Relaxed structures: F-43m ZnTe(110) on Pm-3m TlCl(110)

3 cells of ZnTe(110) on 4 of TlCl(110), with [1-1-2] along [001]; the film is strained by +1.9% and +1.9% in the plane and −1.1% along its normal. The learned potential PET-MAD placed the film on the substrate, for up to three pairs of terminations. DFT then relaxed up to 6 Å on each side of the interface, with the rest of the substrate held and the rest of the film rigid, and the same atoms of each slab alone.

The interface (28 Cl, 27 Te, 28 Tl and 27 Zn atoms), relaxed in r2SCAN+rVV10:
110
Lattice="7.5924 0 0 0 10.7372 0 0 0 50.4" pbc="T T F"
Tl 3.785 5.367 6.888
Tl 7.582 5.367 6.888
Tl 3.785 10.735 6.888
Tl 7.582 10.735 6.888
Cl 1.888 2.689 6.957
Cl 5.684 2.689 6.957
Cl 1.888 8.058 6.957
Cl 5.684 8.058 6.957
Cl 1.896 0 9.516
Cl 5.692 0 9.516
Cl 1.896 5.369 9.516
Cl 5.692 5.369 9.516
Tl 0.003 2.684 9.572
Tl 3.8 2.684 9.572
Tl 0.003 8.053 9.572
Tl 3.8 8.053 9.572
Tl 0 0 12.322
Tl 3.796 0 12.322
Cl 1.898 2.684 12.322
Cl 5.694 2.684 12.322
Tl 0 5.369 12.322
Tl 3.796 5.369 12.322
Cl 1.898 8.053 12.322
Cl 5.694 8.053 12.322
Cl 1.898 0 15.007
Cl 5.694 0 15.007
Tl 0 2.684 15.007
Tl 3.796 2.684 15.007
Cl 1.898 5.369 15.007
Cl 5.694 5.369 15.007
Tl 0 8.053 15.007
Tl 3.796 8.053 15.007
Tl 0 0 17.691
Tl 3.796 0 17.691
Cl 1.898 2.684 17.691
Cl 5.694 2.684 17.691
Tl 0 5.369 17.691
Tl 3.796 5.369 17.691
Cl 1.898 8.053 17.691
Cl 5.694 8.053 17.691
Cl 1.871 0.04 20.3
Tl 0.02 8.034 20.327
Tl 3.772 2.662 20.358
Cl 1.94 5.351 20.416
Tl 3.728 8.059 20.415
Tl 7.559 2.758 20.474
Cl 5.772 10.654 20.547
Cl 5.668 5.46 20.635
Cl 1.78 8.208 22.809
Tl 3.702 0.107 23.027
Cl 5.603 2.664 22.968
Cl 1.847 2.529 23.06
Tl 3.803 5.15 23.113
Tl 7.475 0.09 23.235
Tl 0.171 5.448 23.354
Cl 5.627 7.535 24.223
Te 2.215 6.935 26.205
Te 7.293 3.438 26.264
Zn 4.695 7.922 26.34
Te 4.748 10.595 26.283
Zn 6.998 0.956 26.919
Zn 1.96 4.49 26.962
Zn 6.111 4.318 28.446
Te 6.076 6.964 28.408
Zn 1.022 7.771 28.389
Zn 3.555 0.673 28.467
Te 3.622 3.333 28.541
Te 1.062 10.472 28.482
Zn 7.346 0.685 30.605
Te 7.366 3.361 30.592
Zn 2.277 4.283 30.626
Te 2.296 6.946 30.581
Zn 4.821 7.831 30.572
Te 4.838 10.505 30.601
Zn 3.551 0.687 32.72
Te 3.574 3.356 32.719
Zn 6.082 4.266 32.72
Te 6.104 6.935 32.719
Zn 1.02 7.845 32.72
Te 1.043 10.514 32.719
Zn 7.347 0.687 34.847
Te 7.37 3.356 34.846
Zn 2.286 4.266 34.847
Te 2.308 6.935 34.846
Zn 4.817 7.845 34.847
Te 4.839 10.514 34.846
Zn 3.551 0.687 36.975
Te 3.574 3.356 36.974
Zn 6.082 4.266 36.975
Te 6.104 6.935 36.974
Zn 1.02 7.845 36.975
Te 1.043 10.514 36.974
Zn 7.339 0.694 39.076
Te 7.36 3.364 39.11
Zn 2.278 4.273 39.076
Te 2.298 6.943 39.11
Zn 4.809 7.853 39.076
Te 4.829 10.522 39.11
Te 3.58 3.355 41.204
Te 6.111 6.934 41.204
Te 1.049 10.513 41.204
Zn 3.558 0.687 41.284
Zn 6.089 4.266 41.284
Zn 1.027 7.845 41.284
Zn 6.965 0.965 42.788
Zn 1.903 4.545 42.788
Zn 4.434 8.124 42.788
Te 7.252 3.449 43.498
Te 2.191 7.028 43.498
Te 4.722 10.607 43.498

The strained slab of F-43m ZnTe(110) alone (27 Te and 27 Zn atoms), relaxed in r2SCAN+rVV10:
54
Lattice="7.5924 0 0 0 10.7372 0 0 0 30.72" pbc="T T F"
Te 7.253 3.448 6.708
Te 2.192 7.028 6.71
Te 4.721 10.607 6.71
Zn 6.961 0.968 7.418
Zn 1.903 4.548 7.419
Zn 4.432 8.127 7.419
Zn 3.557 0.69 8.925
Zn 6.087 4.267 8.923
Zn 1.026 7.848 8.924
Te 3.578 3.359 9.005
Te 6.11 6.936 9.004
Te 1.048 10.517 9.004
Zn 7.337 0.698 11.131
Te 7.357 3.368 11.096
Zn 2.275 4.277 11.132
Te 2.296 6.947 11.097
Zn 4.807 7.856 11.13
Te 4.827 10.526 11.097
Zn 3.552 0.689 13.233
Te 3.574 3.357 13.233
Zn 6.082 4.268 13.233
Te 6.105 6.936 13.233
Zn 1.021 7.847 13.233
Te 1.043 10.515 13.233
Zn 7.348 0.689 15.361
Te 7.37 3.357 15.36
Zn 2.286 4.268 15.361
Te 2.309 6.936 15.36
Zn 4.817 7.847 15.361
Te 4.84 10.515 15.36
Zn 3.552 0.689 17.489
Te 3.574 3.357 17.488
Zn 6.082 4.268 17.489
Te 6.105 6.936 17.488
Zn 1.021 7.847 17.489
Te 1.043 10.515 17.488
Zn 7.34 0.696 19.59
Te 7.36 3.366 19.624
Zn 2.278 4.275 19.59
Te 2.299 6.945 19.624
Zn 4.809 7.854 19.59
Te 4.83 10.524 19.624
Te 3.58 3.357 21.718
Te 6.111 6.936 21.718
Te 1.049 10.515 21.718
Zn 3.558 0.688 21.798
Zn 6.089 4.268 21.798
Zn 1.027 7.847 21.798
Zn 6.965 0.967 23.302
Zn 1.904 4.546 23.302
Zn 4.435 8.125 23.302
Te 7.253 3.45 24.012
Te 2.191 7.029 24.012
Te 4.722 10.608 24.012
